Relaxed structures from a DFT study of a vacancy of N in GaN (P63mc)

They can include metastable forms, forms that only their symmetry keeps from distorting, and reference structures, such as a clean host or a free molecule. Many lattices were held, and may come from another functional. Learned potentials proposed many of the starting structures, and made any amorphous part.

A supercell with the defect (78 Ga and 77 N atoms, charge +1), relaxed in r2SCAN:
155
Lattice="11.1438 -2.7574 5.1846 -1.592 -8.2721 10.3692 6.3679 -5.5148 -10.3692" pbc="T T T"
N 7.961 -6.435 -8.414
Ga 6.368 -7.354 -7.776
N 6.368 -7.355 -5.818
N 9.551 -7.353 -5.82
N 12.737 -7.357 -5.828
N 4.776 -4.594 -5.818
Ga 6.367 -9.198 -5.184
Ga 4.773 -6.436 -5.184
Ga 7.959 -6.435 -5.193
Ga 11.146 -6.436 -5.187
N 6.367 -9.192 -3.23
N 9.55 -9.191 -3.232
N 12.736 -9.192 -3.23
N 15.921 -9.19 -3.228
N 4.775 -6.434 -3.231
N 7.959 -6.429 -3.213
N 11.145 -6.436 -3.233
N 3.186 -3.676 -3.23
N 6.372 -3.679 -3.214
Ga 4.772 -10.111 -2.594
Ga 7.959 -10.112 -2.593
Ga 11.144 -10.109 -2.593
Ga 14.33 -10.11 -2.592
Ga 6.358 -7.359 -2.597
Ga 9.56 -7.359 -2.597
Ga 12.74 -7.355 -2.594
Ga 15.921 -7.351 -2.592
Ga 4.769 -4.6 -2.598
Ga 7.96 -4.594 -2.637
N 6.37 -12.866 -0.639
N 4.78 -10.104 -0.64
N 7.961 -10.108 -0.639
N 11.142 -10.104 -0.639
N 14.327 -10.111 -0.639
N 3.186 -7.351 -0.64
N 12.735 -7.351 -0.64
N 6.374 -7.334 -0.641
N 9.545 -7.333 -0.642
N 4.799 -4.599 -0.642
N 11.121 -4.6 -0.642
N 3.187 -1.839 -0.639
Ga 4.779 -11.948 0
Ga 7.962 -11.949 0.001
Ga 11.145 -11.947 0.001
Ga 14.328 -11.949 0
Ga 3.184 -9.191 0
Ga 6.372 -9.195 0.005
Ga 9.55 -9.193 0.003
Ga 12.737 -9.19 0.001
Ga 4.769 -6.438 0.006
Ga 7.959 -6.437 0.003
Ga 11.151 -6.438 0.005
Ga 14.326 -6.433 0
Ga 3.186 -3.672 0.003
Ga 6.369 -3.677 0.003
Ga 9.551 -3.677 0.001
Ga 1.594 -0.917 0.001
N 7.961 -6.42 1.941
N 6.379 -3.684 1.941
N 9.541 -3.683 1.939
N 9.554 -14.708 1.954
N 4.777 -11.947 1.955
N 7.96 -11.948 1.955
N 11.143 -11.947 1.953
N 14.327 -11.949 1.952
N 3.182 -9.192 1.953
N 6.37 -9.188 1.955
N 9.551 -9.187 1.953
N 12.735 -9.191 1.953
N 1.591 -6.434 1.953
N 4.773 -6.435 1.953
N 11.147 -6.434 1.953
N 3.187 -3.677 1.953
Ga 6.368 -12.868 2.591
Ga 9.553 -12.866 2.591
Ga 12.734 -12.863 2.594
Ga 4.774 -10.108 2.592
Ga 7.962 -10.11 2.594
Ga 11.144 -10.109 2.593
Ga 14.325 -10.112 2.591
Ga 3.178 -7.356 2.594
Ga 6.362 -7.353 2.591
Ga 9.559 -7.352 2.593
Ga 12.739 -7.355 2.594
Ga 1.591 -4.597 2.593
Ga 4.771 -4.6 2.592
Ga 7.96 -4.594 2.611
Ga 11.148 -4.598 2.593
Ga 3.184 -1.838 2.593
Ga 6.371 -1.833 2.591
N 14.329 -15.626 4.543
N 9.553 -12.868 4.548
N 12.737 -12.868 4.546
N 1.583 -10.11 4.546
N 4.775 -10.11 4.55
N 7.96 -10.111 4.55
N 11.145 -10.109 4.546
N 3.182 -7.353 4.546
N 9.553 -7.351 4.543
N 12.745 -7.352 4.546
N 6.371 -7.349 4.541
N 1.592 -4.598 4.545
N 4.779 -4.595 4.541
N 11.144 -4.594 4.543
N 6.368 -12.868 4.551
N 7.963 -4.594 4.551
Ga 12.736 -14.707 5.184
Ga 4.776 -11.948 5.176
Ga 7.963 -11.95 5.174
Ga 11.147 -11.949 5.185
Ga 3.18 -9.19 5.184
Ga 6.368 -9.186 5.182
Ga 9.554 -9.19 5.186
Ga 12.736 -9.191 5.186
Ga 1.589 -6.435 5.185
Ga 4.775 -6.435 5.183
Ga 7.962 -6.433 5.188
Ga 11.148 -6.434 5.185
Ga 3.184 -3.68 5.182
Ga 6.368 -3.678 5.19
Ga 9.556 -3.674 5.191
N 12.737 -14.707 7.137
N 11.14 -11.95 7.139
N 3.184 -9.193 7.139
N 6.367 -9.189 7.136
N 9.55 -9.192 7.139
N 1.591 -6.435 7.138
N 4.776 -6.432 7.136
N 7.96 -6.434 7.138
N 11.145 -6.434 7.137
N 7.955 -11.951 7.153
Ga 9.557 -12.874 7.771
Ga 12.735 -12.869 7.775
Ga 1.592 -10.11 7.777
Ga 4.776 -10.1 7.772
Ga 7.958 -10.1 7.771
Ga 11.143 -10.11 7.774
Ga 0 -7.353 7.778
Ga 3.184 -7.35 7.775
Ga 9.552 -7.351 7.775
Ga 6.367 -7.348 7.777
N 4.788 -10.126 9.728
N 7.946 -10.127 9.726
N 11.139 -10.113 9.728
N 3.188 -7.357 9.73
N 6.368 -7.354 9.729
N 9.548 -7.36 9.729
Ga 11.141 -11.945 10.373
Ga 3.181 -9.192 10.374
Ga 6.367 -9.184 10.373
Ga 9.554 -9.194 10.372
N 11.141 -11.95 12.322
N 6.368 -9.189 12.321
N 9.549 -9.195 12.322
Ga 7.956 -10.105 12.962
